Relaxed structures from a DFT study of gaseous AlClBr2; name: dibromochloroaluminium

They can include metastable forms and fragments. An ion may have rearranged or come apart. Learned potentials proposed many of the starting structures.

The neutral form of AlClBr2 (1 Al, 2 Br and 1 Cl atoms, singlet), relaxed in ωB97X-D3(BJ):
4
pbc="F F F"
Al -0.01 -0.031 -0.012
Cl -0.62 -1.89 -0.683
Br -0.824 1.805 -0.953
Br 1.454 0.117 1.648

The cation of AlClBr2 (1 Al, 2 Br and 1 Cl atoms, charge +1, doublet), relaxed in ωB97X-D3(BJ):
4
pbc="F F F"
Al -0.105 -0.316 -0.122
Cl -0.712 -2.107 -0.799
Br -0.477 1.883 -0.52
Br 1.293 0.54 1.442

The anion of AlClBr2 (1 Al, 2 Br and 1 Cl atoms, charge -1, doublet), relaxed in ωB97X-D3(BJ):
4
pbc="F F F"
Al -0.427 0.081 0.459
Cl -0.833 -1.844 -0.492
Br -0.532 1.734 -1.22
Br 1.793 0.029 1.254
